Relaxed crystal structures

Sr3CaO4 (Pm-3m), relaxed in PBE0:
{"group": "Pm-3m", "cell": {"a": 5.076}, "sites": [["Sr", "3c", 0, 0.5, 0.5], ["Ca", "1a", 0, 0, 0], ["O", "1b", 0.5, 0.5, 0.5], ["O", "3d", 0.5, 0, 0]]}

Sr24Ca7MnO32 (R3m), relaxed in PBE0:
{"group": "R3m", "cell": {"a": 14.354, "c": 17.624}, "sites": [["Sr", "9b", 0.0823, 0.9177, 0], ["Sr", "9b", 0.0835, 0.9165, 0.5008], ["Sr", "9b", 0.2487, 0.7513, 0.3322], ["Sr", "9b", 0.2498, 0.7502, 0.8347], ["Sr", "18c", 0.0834, 0.4162, 0.0016], ["Sr", "18c", 0.086, 0.4177, 0.5031], ["Ca", "3a", 0, 0, 0.334], ["Ca", "9b", 0.1658, 0.8342, 0.167], ["Ca", "9b", 0.1678, 0.8322, 0.6677], ["Mn", "3a", 0, 0, 0.8037], ["O", "3a", 0, 0, 0.0846], ["O", "3a", 0, 0, 0.5848], ["O", "9b", 0.0763, 0.9237, 0.7565], ["O", "9b", 0.0831, 0.9169, 0.2519], ["O", "9b", 0.1661, 0.8339, 0.9179], ["O", "9b", 0.1671, 0.8329, 0.4179], ["O", "9b", 0.2419, 0.7581, 0.5939], ["O", "9b", 0.2499, 0.7501, 0.0848], ["O", "18c", 0.0003, 0.2495, 0.5856], ["O", "18c", 0.0008, 0.2517, 0.0867]]}

Sr24Ca7PbO32 (R3m), relaxed in PBE0:
{"group": "R3m", "cell": {"a": 14.39, "c": 17.636}, "sites": [["Sr", "9b", 0.0832, 0.9168, 0], ["Sr", "9b", 0.0832, 0.9168, 0.4996], ["Sr", "9b", 0.2489, 0.7511, 0.331], ["Sr", "9b", 0.25, 0.75, 0.8335], ["Sr", "18c", 0.0828, 0.4147, 0.5015], ["Sr", "18c", 0.0837, 0.4168, 0.0002], ["Ca", "3a", 0, 0, 0.333], ["Ca", "9b", 0.1662, 0.8338, 0.1664], ["Ca", "9b", 0.1669, 0.8331, 0.6674], ["Pb", "3a", 0, 0, 0.8238], ["O", "3a", 0, 0, 0.0828], ["O", "3a", 0, 0, 0.5834], ["O", "9b", 0.0829, 0.9171, 0.2505], ["O", "9b", 0.0829, 0.9171, 0.7489], ["O", "9b", 0.1662, 0.8338, 0.9165], ["O", "9b", 0.167, 0.833, 0.4168], ["O", "9b", 0.2415, 0.7585, 0.5915], ["O", "9b", 0.2504, 0.7496, 0.0829], ["O", "18c", 0.0017, 0.2516, 0.0851], ["O", "18c", 0.0849, 0.4161, 0.2495]]}

Sr24Ca7CdO32 (R3m), no spin, relaxed in PBE0:
{"group": "R3m", "cell": {"a": 14.352, "c": 17.58}, "sites": [["Sr", "9b", 0.0828, 0.9172, 0], ["Sr", "9b", 0.0834, 0.9166, 0.501], ["Sr", "9b", 0.2499, 0.7501, 0.3341], ["Sr", "9b", 0.2499, 0.7501, 0.8342], ["Sr", "18c", 0.0833, 0.4165, 0.0011], ["Sr", "18c", 0.0844, 0.4173, 0.5015], ["Ca", "3a", 0, 0, 0.3342], ["Ca", "9b", 0.1664, 0.8336, 0.1673], ["Ca", "9b", 0.1676, 0.8324, 0.667], ["Cd", "3a", 0, 0, 0.8246], ["O", "3a", 0, 0, 0.084], ["O", "3a", 0, 0, 0.5846], ["O", "9b", 0.0817, 0.9183, 0.7526], ["O", "9b", 0.0833, 0.9167, 0.2511], ["O", "9b", 0.1665, 0.8335, 0.9175], ["O", "9b", 0.1669, 0.8331, 0.4177], ["O", "9b", 0.2463, 0.7537, 0.5882], ["O", "9b", 0.25, 0.75, 0.0844], ["O", "18c", 0.0003, 0.2499, 0.5848], ["O", "18c", 0.0002, 0.2504, 0.0848]]}

Sr24Ca7GeO32 (R3m), relaxed in r2SCAN:
{"group": "R3m", "cell": {"a": 14.373, "c": 17.7}, "sites": [["Sr", "9b", 0.0817, 0.9183, 0], ["Sr", "9b", 0.0834, 0.9166, 0.5008], ["Sr", "9b", 0.2487, 0.7513, 0.3313], ["Sr", "9b", 0.2496, 0.7504, 0.8354], ["Sr", "18c", 0.0832, 0.4159, 0.0025], ["Sr", "18c", 0.0873, 0.4169, 0.5058], ["Ca", "3a", 0, 0, 0.3342], ["Ca", "9b", 0.1657, 0.8343, 0.1679], ["Ca", "9b", 0.1663, 0.8337, 0.6711], ["Ge", "3a", 0, 0, 0.8092], ["O", "3a", 0, 0, 0.0851], ["O", "3a", 0, 0, 0.5838], ["O", "9b", 0.0706, 0.9294, 0.7563], ["O", "9b", 0.083, 0.917, 0.2528], ["O", "9b", 0.1653, 0.8347, 0.9183], ["O", "9b", 0.1677, 0.8323, 0.4186], ["O", "9b", 0.2364, 0.7636, 0.6002], ["O", "9b", 0.2501, 0.7499, 0.0848], ["O", "18c", 0.0004, 0.2529, 0.0887], ["O", "18c", 0.0849, 0.4171, 0.2522]]}

LiSr24Ca7O32 (R3m), relaxed in r2SCAN:
{"group": "R3m", "cell": {"a": 14.358, "c": 17.66}, "sites": [["Li", "3a", 0, 0, 0], ["Sr", "9b", 0.0823, 0.9177, 0.2078], ["Sr", "9b", 0.0836, 0.9164, 0.7084], ["Sr", "9b", 0.2495, 0.7505, 0.5408], ["Sr", "9b", 0.2496, 0.7504, 0.0424], ["Sr", "18c", 0.083, 0.416, 0.2091], ["Sr", "18c", 0.0877, 0.4195, 0.7104], ["Ca", "3a", 0, 0, 0.542], ["Ca", "9b", 0.1655, 0.8345, 0.8776], ["Ca", "9b", 0.1664, 0.8336, 0.3754], ["O", "3a", 0, 0, 0.2924], ["O", "3a", 0, 0, 0.7914], ["O", "9b", 0.082, 0.918, 0.9567], ["O", "9b", 0.0828, 0.9172, 0.4597], ["O", "9b", 0.166, 0.834, 0.1257], ["O", "9b", 0.167, 0.833, 0.6255], ["O", "9b", 0.2398, 0.7602, 0.8039], ["O", "9b", 0.2505, 0.7495, 0.2914], ["O", "18c", 0.0018, 0.2523, 0.2949], ["O", "18c", 0.0848, 0.4157, 0.4578]]}

Sr24Ca7MnO32 (R3m), relaxed in r2SCAN:
{"group": "R3m", "cell": {"a": 14.368, "c": 17.646}, "sites": [["Sr", "9b", 0.0823, 0.9177, 0], ["Sr", "9b", 0.0835, 0.9165, 0.5007], ["Sr", "9b", 0.2487, 0.7513, 0.332], ["Sr", "9b", 0.2498, 0.7502, 0.8346], ["Sr", "18c", 0.0834, 0.4161, 0.0015], ["Sr", "18c", 0.0863, 0.4179, 0.5031], ["Ca", "3a", 0, 0, 0.3339], ["Ca", "9b", 0.1658, 0.8342, 0.1669], ["Ca", "9b", 0.1676, 0.8324, 0.6679], ["Mn", "3a", 0, 0, 0.8025], ["O", "3a", 0, 0, 0.0846], ["O", "3a", 0, 0, 0.5846], ["O", "9b", 0.0761, 0.9239, 0.7565], ["O", "9b", 0.0831, 0.9169, 0.252], ["O", "9b", 0.166, 0.834, 0.9178], ["O", "9b", 0.1672, 0.8328, 0.4178], ["O", "9b", 0.2414, 0.7586, 0.5945], ["O", "9b", 0.2499, 0.7501, 0.0847], ["O", "18c", 0.0004, 0.2496, 0.5855], ["O", "18c", 0.001, 0.2519, 0.0869]]}

Sr24Ca7RhO32 (Pm), relaxed in r2SCAN:
{"group": "Pm", "cell": {"a": 10.132, "b": 10.174, "c": 10.17, "beta": 90.03}, "sites": [["Sr", "1a", 0, 0, 0], ["Sr", "1a", 0.0006, 0, 0.4997], ["Sr", "1a", 0.4996, 0, 0.4996], ["Sr", "1a", 0.5004, 0, 0.9997], ["Sr", "1b", 0.0064, 0.5, 0.4989], ["Sr", "1b", 0.4935, 0.5, 0.501], ["Sr", "1b", 0.5013, 0.5, 0.9974], ["Sr", "1b", 0.9993, 0.5, 0.0006], ["Sr", "2c", 0.0005, 0.2498, 0.7497], ["Sr", "2c", 0.0047, 0.2513, 0.2497], ["Sr", "2c", 0.2502, 0.2483, 0.002], ["Sr", "2c", 0.25, 0.2532, 0.4983], ["Sr", "2c", 0.4949, 0.2494, 0.2495], ["Sr", "2c", 0.4999, 0.2495, 0.7494], ["Sr", "2c", 0.7502, 0.2502, 0.0009], ["Sr", "2c", 0.75, 0.2504, 0.4987], ["Ca", "1a", 0.249, 0, 0.2509], ["Ca", "1a", 0.2499, 0, 0.7493], ["Ca", "1a", 0.7501, 0, 0.2501], ["Ca", "1a", 0.7502, 0, 0.749], ["Ca", "1b", 0.2491, 0.5, 0.7516], ["Ca", "1b", 0.7346, 0.5, 0.2511], ["Ca", "1b", 0.7503, 0.5, 0.7442], ["Rh", "1b", 0.254, 0.5, 0.2247], ["O", "1a", 0.25, 0, 0.5053], ["O", "1a", 0.2501, 0, 0.9953], ["O", "1a", 0.5048, 0, 0.7498], ["O", "1a", 0.5075, 0, 0.2498], ["O", "1a", 0.7504, 0, 0.0019], ["O", "1a", 0.7503, 0, 0.4995], ["O", "1a", 0.9948, 0, 0.2499], ["O", "1a", 0.9961, 0, 0.7499], ["O", "1b", 0.0419, 0.5, 0.2495], ["O", "1b", 0.2505, 0.5, 0.5306], ["O", "1b", 0.2517, 0.5, 0.0032], ["O", "1b", 0.484, 0.5, 0.2488], ["O", "1b", 0.5057, 0.5, 0.7514], ["O", "1b", 0.7503, 0.5, 0.0139], ["O", "1b", 0.7499, 0.5, 0.4956], ["O", "1b", 0.9974, 0.5, 0.7523], ["O", "2c", 0.0001, 0.2514, 0.0005], ["O", "2c", 0.0003, 0.2513, 0.4988], ["O", "2c", 0.2504, 0.2287, 0.2488], ["O", "2c", 0.2501, 0.2481, 0.7519], ["O", "2c", 0.4997, 0.251, 0.4989], ["O", "2c", 0.5003, 0.2509, 0.9999], ["O", "2c", 0.7504, 0.253, 0.7498], ["O", "2c", 0.7498, 0.2594, 0.2503]]}

Sr24Ca7PdO32 (R3m), relaxed in PBE0:
{"group": "R3m", "cell": {"a": 14.349, "c": 17.584}, "sites": [["Sr", "9b", 0.0824, 0.9176, 0], ["Sr", "9b", 0.0834, 0.9166, 0.5017], ["Sr", "9b", 0.2499, 0.7501, 0.3347], ["Sr", "9b", 0.2499, 0.7501, 0.8349], ["Sr", "18c", 0.0832, 0.4163, 0.002], ["Sr", "18c", 0.0855, 0.4175, 0.5031], ["Ca", "3a", 0, 0, 0.3347], ["Ca", "9b", 0.1662, 0.8338, 0.1679], ["Ca", "9b", 0.1679, 0.8321, 0.6676], ["Pd", "3a", 0, 0, 0.8171], ["O", "3a", 0, 0, 0.0845], ["O", "3a", 0, 0, 0.5853], ["O", "9b", 0.079, 0.921, 0.7552], ["O", "9b", 0.0832, 0.9168, 0.2521], ["O", "9b", 0.1662, 0.8338, 0.9182], ["O", "9b", 0.167, 0.833, 0.4185], ["O", "9b", 0.2431, 0.7569, 0.5918], ["O", "9b", 0.2499, 0.7501, 0.0853], ["O", "18c", 0.0003, 0.2495, 0.5861], ["O", "18c", 0.0002, 0.251, 0.0862]]}

Sr24Ca7MgO32 (R3m), relaxed in PBE0:
{"group": "R3m", "cell": {"a": 14.351, "c": 17.616}, "sites": [["Sr", "9b", 0.0824, 0.9176, 0], ["Sr", "9b", 0.0835, 0.9165, 0.5009], ["Sr", "9b", 0.249, 0.751, 0.3327], ["Sr", "9b", 0.2498, 0.7502, 0.8346], ["Sr", "18c", 0.0833, 0.4162, 0.0015], ["Sr", "18c", 0.0862, 0.4182, 0.5026], ["Ca", "3a", 0, 0, 0.3341], ["Ca", "9b", 0.1659, 0.8341, 0.167], ["Ca", "9b", 0.1683, 0.8317, 0.6668], ["Mg", "3a", 0, 0, 0.8029], ["O", "3a", 0, 0, 0.0846], ["O", "3a", 0, 0, 0.5847], ["O", "9b", 0.0747, 0.9253, 0.7583], ["O", "9b", 0.0832, 0.9168, 0.2518], ["O", "9b", 0.1662, 0.8338, 0.9178], ["O", "9b", 0.167, 0.833, 0.4178], ["O", "9b", 0.2427, 0.7573, 0.5931], ["O", "9b", 0.2498, 0.7502, 0.0849], ["O", "18c", 0.0005, 0.2514, 0.0864], ["O", "18c", 0.0009, 0.2499, 0.5858]]}

Sr24Ca7NiO32 (R3m), relaxed in PBE0:
{"group": "R3m", "cell": {"a": 14.349, "c": 17.659}, "sites": [["Sr", "9b", 0.082, 0.918, 0], ["Sr", "9b", 0.0835, 0.9165, 0.5005], ["Sr", "9b", 0.2483, 0.7517, 0.331], ["Sr", "9b", 0.2496, 0.7504, 0.8349], ["Sr", "18c", 0.0833, 0.416, 0.0018], ["Sr", "18c", 0.0873, 0.4181, 0.5041], ["Ca", "3a", 0, 0, 0.3338], ["Ca", "9b", 0.1657, 0.8343, 0.167], ["Ca", "9b", 0.1674, 0.8326, 0.6687], ["Ni", "3a", 0, 0, 0.7883], ["O", "3a", 0, 0, 0.0848], ["O", "3a", 0, 0, 0.5841], ["O", "9b", 0.0745, 0.9255, 0.7563], ["O", "9b", 0.0831, 0.9169, 0.2522], ["O", "9b", 0.1657, 0.8343, 0.918], ["O", "9b", 0.1674, 0.8326, 0.4179], ["O", "9b", 0.2398, 0.7602, 0.5967], ["O", "9b", 0.25, 0.75, 0.0846], ["O", "18c", 0.0005, 0.2522, 0.0875], ["O", "18c", 0.0841, 0.4173, 0.2521]]}

Sr24Ca7SnO32 (R3m), relaxed in PBE0:
{"group": "R3m", "cell": {"a": 14.388, "c": 17.67}, "sites": [["Sr", "9b", 0.0822, 0.9178, 0], ["Sr", "9b", 0.0832, 0.9168, 0.5007], ["Sr", "9b", 0.2483, 0.7517, 0.3309], ["Sr", "9b", 0.2498, 0.7502, 0.835], ["Sr", "18c", 0.0836, 0.4164, 0.0021], ["Sr", "18c", 0.0847, 0.4146, 0.5051], ["Ca", "3a", 0, 0, 0.334], ["Ca", "9b", 0.1657, 0.8343, 0.1677], ["Ca", "9b", 0.1664, 0.8336, 0.671], ["Sn", "3a", 0, 0, 0.8161], ["O", "3a", 0, 0, 0.0843], ["O", "3a", 0, 0, 0.5841], ["O", "9b", 0.076, 0.924, 0.7533], ["O", "9b", 0.0829, 0.9171, 0.2523], ["O", "9b", 0.1657, 0.8343, 0.918], ["O", "9b", 0.1673, 0.8327, 0.4184], ["O", "9b", 0.2367, 0.7633, 0.598], ["O", "9b", 0.2504, 0.7496, 0.0843], ["O", "18c", 0.001, 0.2525, 0.0878], ["O", "18c", 0.0857, 0.4163, 0.2513]]}

Sr24Ca7ZnO32 (R3m), relaxed in PBE0:
{"group": "R3m", "cell": {"a": 14.351, "c": 17.656}, "sites": [["Sr", "9b", 0.0821, 0.9179, 0], ["Sr", "9b", 0.0835, 0.9165, 0.5005], ["Sr", "9b", 0.2477, 0.7523, 0.3305], ["Sr", "9b", 0.2496, 0.7504, 0.8348], ["Sr", "18c", 0.0835, 0.416, 0.0017], ["Sr", "18c", 0.0873, 0.4182, 0.5038], ["Ca", "3a", 0, 0, 0.3338], ["Ca", "9b", 0.1656, 0.8344, 0.1667], ["Ca", "9b", 0.1675, 0.8325, 0.6688], ["Zn", "3a", 0, 0, 0.7878], ["O", "3a", 0, 0, 0.0848], ["O", "3a", 0, 0, 0.585], ["O", "9b", 0.0758, 0.9242, 0.7556], ["O", "9b", 0.083, 0.917, 0.2521], ["O", "9b", 0.1658, 0.8342, 0.9179], ["O", "9b", 0.1673, 0.8327, 0.4178], ["O", "9b", 0.2401, 0.7599, 0.5964], ["O", "9b", 0.25, 0.75, 0.0846], ["O", "18c", 0.0006, 0.2522, 0.0873], ["O", "18c", 0.084, 0.4171, 0.2518]]}

Sr24Ca7HgO32 (R3m), no spin, relaxed in PBE0:
{"group": "R3m", "cell": {"a": 14.361, "c": 17.593}, "sites": [["Sr", "9b", 0.0827, 0.9173, 0], ["Sr", "9b", 0.0834, 0.9166, 0.5009], ["Sr", "9b", 0.2494, 0.7506, 0.3333], ["Sr", "9b", 0.25, 0.75, 0.8343], ["Sr", "18c", 0.0834, 0.4165, 0.0012], ["Sr", "18c", 0.0842, 0.4167, 0.5019], ["Ca", "3a", 0, 0, 0.3341], ["Ca", "9b", 0.1662, 0.8338, 0.1672], ["Ca", "9b", 0.1673, 0.8327, 0.6678], ["Hg", "3a", 0, 0, 0.8212], ["O", "3a", 0, 0, 0.0839], ["O", "3a", 0, 0, 0.5849], ["O", "9b", 0.0838, 0.9162, 0.7505], ["O", "9b", 0.0831, 0.9169, 0.2513], ["O", "9b", 0.1663, 0.8337, 0.9175], ["O", "9b", 0.167, 0.833, 0.4178], ["O", "9b", 0.2442, 0.7558, 0.5903], ["O", "9b", 0.2501, 0.7499, 0.0843], ["O", "18c", -0.0006, 0.2493, 0.5845], ["O", "18c", 0.0008, 0.2509, 0.0853]]}

Sr24Ca7PdO32 (R3m), relaxed in r2SCAN:
{"group": "R3m", "cell": {"a": 14.359, "c": 17.591}, "sites": [["Sr", "9b", 0.0834, 0.9166, 0], ["Sr", "9b", 0.0825, 0.9175, 0.4984], ["Sr", "9b", 0.2499, 0.7501, 0.3331], ["Sr", "9b", 0.2501, 0.7499, 0.8335], ["Sr", "18c", 0.0832, 0.4164, 0.5001], ["Sr", "18c", 0.0854, 0.4178, 0.0009], ["Ca", "3a", 0, 0, 0.833], ["Ca", "9b", 0.1664, 0.8336, 0.6663], ["Ca", "9b", 0.1675, 0.8325, 0.166], ["Pd", "3a", 0, 0, 0.32], ["O", "3a", 0, 0, 0.0836], ["O", "3a", 0, 0, 0.5827], ["O", "9b", 0.0804, 0.9196, 0.2524], ["O", "9b", 0.0832, 0.9168, 0.7502], ["O", "9b", 0.1663, 0.8337, 0.4165], ["O", "9b", 0.167, 0.833, 0.9168], ["O", "9b", 0.244, 0.756, 0.0892], ["O", "9b", 0.2499, 0.7501, 0.5835], ["O", "18c", 0.0004, 0.2497, 0.0842], ["O", "18c", 0.0001, 0.2507, 0.5841]]}
